Relaxed structures: I4/m Ti4O5(100) on P63/mmc Cr2AlC(10-10)

4 cells of Ti4O5(100) on 3 of Cr2AlC(10-10), with [001] along [1-210]; the film is strained by +2.2% and −4.4% in the plane and +1.7% along its normal. The learned potential PET-MAD placed the film on the substrate, for up to three pairs of terminations. DFT then relaxed up to 6 Å on each side of the interface, with the rest of the substrate held and the rest of the film rigid, and the same atoms of each slab alone.

The interface (30 Al, 30 C, 60 Cr, 80 O and 64 Ti atoms), relaxed in r2SCAN+rVV10:
264
Lattice="8.4727 0 0 0 12.6033 0 0 0 40.32" pbc="T T F"
Al 0.001 9.453 7.034
Al 2.826 9.453 7.034
Al 5.65 9.453 7.034
Cr 1.414 7.415 7.925
Cr 4.238 7.415 7.925
Cr 7.062 7.415 7.925
Cr 1.412 11.487 7.927
Cr 4.237 11.487 7.927
Cr 7.061 11.487 7.927
C -0.001 0.086 8.374
C 2.824 0.086 8.374
C 5.648 0.086 8.374
C 0.002 6.215 8.372
C 2.826 6.215 8.372
C 5.65 6.215 8.372
Cr 1.413 1.02 9.323
Cr 4.237 1.02 9.323
Cr 7.062 1.02 9.323
Cr 1.414 5.283 9.324
Cr 4.238 5.283 9.324
Cr 7.063 5.283 9.324
Al 1.413 9.451 9.389
Al 4.237 9.451 9.389
Al 7.062 9.451 9.389
Al 0 3.152 9.987
Al 2.824 3.152 9.987
Al 5.648 3.152 9.987
Cr 0.001 7.343 10.112
Cr 2.825 7.343 10.112
Cr 5.649 7.343 10.112
Cr 0.004 11.563 10.113
Cr 2.828 11.563 10.113
Cr 5.652 11.563 10.113
C 1.414 0.038 10.927
C 4.238 0.038 10.927
C 7.062 0.038 10.927
C 1.413 6.263 10.928
C 4.237 6.263 10.928
C 7.061 6.263 10.928
Cr 0.001 1.098 11.749
Cr 2.825 1.098 11.749
Cr 5.649 1.098 11.749
Cr 0.002 5.206 11.748
Cr 2.826 5.206 11.748
Cr 5.65 5.206 11.748
Al 0 9.45 11.763
Al 2.824 9.45 11.763
Al 5.648 9.45 11.763
Al 1.412 3.148 12.526
Al 4.236 3.148 12.526
Al 7.061 3.148 12.526
Cr 1.413 7.364 12.548
Cr 4.238 7.364 12.548
Cr 7.062 7.364 12.548
Cr 1.415 11.543 12.546
Cr 4.239 11.543 12.546
Cr 7.063 11.543 12.546
C 0 0 13.347
C 2.824 0 13.347
C 5.648 0 13.347
C 0 6.302 13.347
C 2.824 6.302 13.347
C 5.648 6.302 13.347
Cr 1.411 1.055 14.173
Cr 4.24 1.054 14.173
Cr 7.061 1.052 14.18
Cr 1.41 5.241 14.172
Cr 4.241 5.241 14.171
Cr 7.061 5.25 14.173
Al 1.409 9.456 14.219
Al 4.242 9.456 14.22
Al 7.063 9.458 14.221
Al 2.826 3.146 14.909
Al 5.668 3.146 14.943
Al 8.456 3.146 14.942
Cr 2.826 7.4 14.943
Cr 5.656 7.385 14.962
Cr 8.468 7.385 14.962
Cr 0.004 11.524 14.971
Cr 2.825 11.517 14.97
Cr 5.649 11.523 14.971
C 1.409 6.34 15.784
C 4.243 6.339 15.783
C 7.062 6.339 15.813
C 1.413 12.568 15.813
C 4.24 12.568 15.809
C 7.062 12.566 15.816
Cr 2.826 5.257 16.523
Cr 0.004 1.031 16.634
Cr 5.651 1.032 16.629
Cr 2.828 1.058 16.563
Cr 5.656 5.257 16.63
Cr 8.47 5.258 16.631
Al 0.008 9.463 16.775
Al 2.826 9.468 16.776
Al 5.648 9.463 16.773
Al 1.4 3.147 17.23
Al 4.254 3.14 17.235
Al 7.068 3.118 17.34
Cr 1.417 7.35 17.379
Cr 7.064 7.336 17.4
Cr 4.236 7.351 17.376
Cr 1.44 11.594 17.432
Cr 4.213 11.59 17.424
Cr 7.063 11.559 17.413
C 2.832 0.022 18.339
C 0.014 6.41 18.35
C 2.828 6.423 18.296
C 5.641 6.415 18.348
C 0.029 12.464 18.404
C 5.625 12.46 18.392
Cr 1.462 5.192 18.741
Cr 4.196 5.194 18.737
Cr 1.4 1.186 18.85
Cr 4.267 1.166 18.861
Cr 7.059 0.914 19.012
Cr 7.06 5.391 19.174
Al 2.842 3.192 19.506
Al 5.731 3.266 19.588
Al 8.414 3.276 19.598
O 0.738 8.235 20.65
O 4.91 8.245 20.65
O 0.946 2.14 20.664
O 4.688 2.138 20.653
Ti 0.712 6.335 20.708
Ti 4.935 6.338 20.698
Ti 0.64 0.143 20.902
Ti 5.003 0.145 21.022
O 7.053 0.367 20.977
O 7.065 6.359 21.003
O 2.779 0.118 21.295
O 2.811 6.498 21.287
O 0.638 10.905 21.594
O 4.868 10.897 21.617
Ti 6.995 4.604 21.932
O 0.684 4.688 21.929
Ti 2.813 4.672 21.86
Ti 6.986 11.014 21.862
O 4.926 4.764 21.956
Ti 2.732 10.897 21.967
Ti 0.756 9.027 22.225
Ti 4.955 9.022 22.216
Ti 0.802 2.796 22.538
Ti 5.004 2.847 22.465
O 7.022 9.017 22.535
O 2.877 2.742 22.566
O 7.102 2.677 22.589
O 2.837 8.976 22.55
Ti 7.049 0.698 23.019
O 0.64 0.784 23.02
Ti 7.113 7.007 23.049
O 4.93 0.866 23.081
O 0.655 7.133 23.105
Ti 2.7 0.816 23.17
Ti 2.721 7.08 23.199
O 5.004 7.226 23.178
O 2.824 5.223 23.831
O 2.804 11.524 23.773
O 7.048 11.5 23.787
O 7.046 5.216 23.851
O 0.633 9.581 24.342
O 4.869 9.62 24.33
O 4.864 3.327 24.375
O 0.605 3.355 24.411
Ti 2.713 3.376 24.555
Ti 6.947 3.384 24.563
Ti 2.732 9.682 24.558
Ti 6.946 9.685 24.553
O 7.154 1.412 25.006
O 7.134 7.737 25.004
Ti 0.866 1.396 25.124
O 2.986 1.452 25.144
Ti 0.857 7.685 25.142
Ti 5.07 1.409 25.192
Ti 5.055 7.731 25.186
O 2.969 7.765 25.156
Ti 2.766 5.859 25.725
Ti 7.005 5.854 25.734
Ti 2.779 12.124 25.706
Ti 7.003 12.143 25.729
O 0.672 5.817 25.888
O 4.912 5.825 25.895
O 0.677 12.123 25.885
O 4.909 12.119 25.895
Ti 0.901 3.848 26.308
Ti 5.138 3.848 26.308
Ti 0.901 10.149 26.308
Ti 5.138 10.149 26.308
O 2.979 3.912 26.562
O 7.215 3.912 26.562
O 2.979 10.214 26.562
O 7.215 10.214 26.562
O 0.764 2.051 27.114
O 5.001 2.051 27.114
O 0.764 8.353 27.114
O 5.001 8.353 27.114
O 2.787 0.192 27.662
O 7.023 0.192 27.662
O 2.787 6.494 27.662
O 7.023 6.494 27.662
Ti 0.627 0.252 27.917
Ti 4.864 0.252 27.917
Ti 0.627 6.554 27.917
Ti 4.864 6.554 27.917
O 0.849 4.538 28.343
O 5.085 4.538 28.343
O 0.849 10.84 28.343
O 5.085 10.84 28.343
Ti 2.992 4.59 28.523
Ti 7.229 4.59 28.523
Ti 2.992 10.892 28.523
Ti 7.229 10.892 28.523
Ti 0.709 2.612 29.061
Ti 4.945 2.612 29.061
Ti 0.709 8.913 29.061
Ti 4.945 8.913 29.061
O 2.853 2.659 29.222
O 7.09 2.659 29.222
O 2.853 8.96 29.222
O 7.09 8.96 29.222
Ti 3.067 0.666 29.683
Ti 7.303 0.666 29.683
Ti 3.067 6.968 29.683
Ti 7.303 6.968 29.683
O 0.92 0.713 29.87
O 5.157 0.713 29.87
O 0.92 7.015 29.87
O 5.157 7.015 29.87
O 2.967 5.105 30.455
O 7.204 5.105 30.455
O 2.967 11.406 30.455
O 7.204 11.406 30.455
O 0.738 3.202 31.063
O 4.975 3.202 31.063
O 0.738 9.504 31.063
O 4.975 9.504 31.063
Ti 2.841 3.252 31.284
Ti 7.078 3.252 31.284
Ti 2.841 9.554 31.284
Ti 7.078 9.554 31.284
Ti 0.895 1.232 31.806
Ti 5.132 1.232 31.806
O 3.009 1.253 31.762
O 7.245 1.253 31.762
Ti 0.895 7.533 31.806
Ti 5.132 7.533 31.806
O 3.009 7.554 31.762
O 7.245 7.554 31.762
Ti 2.938 5.584 32.32
Ti 7.175 5.584 32.32
Ti 2.938 11.886 32.32
Ti 7.175 11.886 32.32
O 0.861 5.771 32.663
O 5.098 5.771 32.663
O 0.861 12.072 32.663
O 5.098 12.072 32.663
Ti 1.011 3.789 32.983
Ti 5.247 3.789 32.983
Ti 1.011 10.091 32.983
Ti 5.247 10.091 32.983
O 3.056 3.863 33.332
O 7.292 3.863 33.332
O 3.056 10.164 33.332
O 7.292 10.164 33.332

The strained slab of I4/m Ti4O5(100) alone (80 O and 64 Ti atoms), relaxed in r2SCAN+rVV10:
144
Lattice="8.4727 0 0 0 12.6033 0 0 0 25.92" pbc="T T F"
O 0.666 1.996 6.644
O 4.902 1.997 6.644
O 0.665 8.298 6.644
O 4.902 8.298 6.644
O 2.768 0.045 6.954
O 7.005 0.045 6.955
O 2.769 6.347 6.955
O 7.004 6.346 6.955
Ti 0.532 0.219 7.183
Ti 4.768 0.218 7.183
Ti 0.532 6.519 7.183
Ti 4.768 6.521 7.183
O 0.727 4.609 7.609
O 4.962 4.609 7.609
O 0.726 10.911 7.609
O 4.963 10.91 7.609
Ti 2.907 4.649 7.934
Ti 7.147 4.649 7.933
Ti 2.909 10.951 7.934
Ti 7.144 10.951 7.933
Ti 0.694 2.773 8.263
Ti 4.931 2.773 8.262
Ti 0.695 9.075 8.262
Ti 4.93 9.074 8.263
O 2.823 2.673 8.528
O 7.058 2.673 8.528
O 2.822 8.975 8.528
O 7.06 8.975 8.528
Ti 2.973 0.66 8.973
Ti 7.209 0.661 8.973
Ti 2.973 6.963 8.973
Ti 7.21 6.962 8.973
O 0.832 0.833 9.091
O 5.068 0.834 9.091
O 0.832 7.135 9.091
O 5.068 7.134 9.091
O 2.872 5.173 9.798
O 7.109 5.173 9.799
O 2.873 11.475 9.799
O 7.108 11.475 9.798
O 0.668 3.276 10.299
O 4.904 3.276 10.299
O 0.668 9.578 10.299
O 4.904 9.577 10.299
Ti 2.749 3.332 10.543
Ti 6.986 3.332 10.543
Ti 2.749 9.633 10.543
Ti 6.986 9.634 10.543
O 2.968 1.371 10.985
O 7.204 1.371 10.985
O 2.968 7.672 10.985
O 7.204 7.672 10.984
Ti 0.878 1.396 11.174
Ti 5.114 1.396 11.174
Ti 0.878 7.698 11.174
Ti 5.114 7.698 11.174
Ti 2.82 5.777 11.706
Ti 7.057 5.777 11.706
Ti 2.82 12.079 11.706
Ti 7.056 12.079 11.706
O 0.724 5.782 11.875
O 4.96 5.782 11.875
O 0.724 12.084 11.875
O 4.96 12.084 11.875
Ti 0.956 3.789 12.281
Ti 5.192 3.789 12.281
Ti 0.956 10.09 12.281
Ti 5.192 10.09 12.281
O 3.033 3.853 12.534
O 7.27 3.853 12.534
O 3.033 10.155 12.534
O 7.27 10.155 12.534
O 0.819 1.992 13.086
O 5.055 1.992 13.086
O 0.819 8.294 13.086
O 5.055 8.294 13.086
O 2.841 0.133 13.635
O 7.077 0.133 13.635
O 2.841 6.435 13.635
O 7.077 6.435 13.635
Ti 0.681 0.193 13.889
Ti 4.918 0.193 13.889
Ti 0.681 6.495 13.889
Ti 4.918 6.495 13.889
O 0.903 4.479 14.316
O 5.139 4.479 14.316
O 0.903 10.781 14.316
O 5.139 10.781 14.316
Ti 3.046 4.531 14.495
Ti 7.283 4.531 14.495
Ti 3.046 10.832 14.495
Ti 7.283 10.832 14.495
Ti 0.763 2.553 15.033
Ti 4.999 2.553 15.033
Ti 0.763 8.854 15.033
Ti 4.999 8.854 15.033
O 2.907 2.6 15.194
O 7.144 2.6 15.194
O 2.907 8.901 15.194
O 7.144 8.901 15.194
Ti 3.121 0.607 15.655
Ti 7.357 0.607 15.655
Ti 3.121 6.909 15.655
Ti 7.357 6.909 15.655
O 0.974 0.654 15.842
O 5.211 0.654 15.842
O 0.974 6.956 15.842
O 5.211 6.956 15.842
O 3.022 5.046 16.428
O 7.258 5.046 16.428
O 3.022 11.347 16.428
O 7.258 11.347 16.428
O 0.792 3.143 17.035
O 5.029 3.143 17.035
O 0.792 9.445 17.035
O 5.029 9.445 17.035
Ti 2.895 3.193 17.256
Ti 7.132 3.193 17.256
Ti 2.895 9.495 17.256
Ti 7.132 9.495 17.256
O 3.063 1.194 17.735
O 7.299 1.194 17.735
O 3.063 7.495 17.735
O 7.299 7.495 17.735
Ti 0.949 1.173 17.779
Ti 5.186 1.173 17.779
Ti 0.949 7.474 17.779
Ti 5.186 7.474 17.779
Ti 2.992 5.525 18.293
Ti 7.229 5.525 18.293
Ti 2.992 11.827 18.293
Ti 7.229 11.827 18.293
O 0.915 5.712 18.635
O 5.152 5.712 18.635
O 0.915 12.013 18.635
O 5.152 12.013 18.635
Ti 1.065 3.73 18.956
Ti 5.301 3.73 18.956
Ti 1.065 10.031 18.956
Ti 5.301 10.031 18.956
O 3.11 3.804 19.304
O 7.346 3.804 19.304
O 3.11 10.105 19.304
O 7.346 10.105 19.304
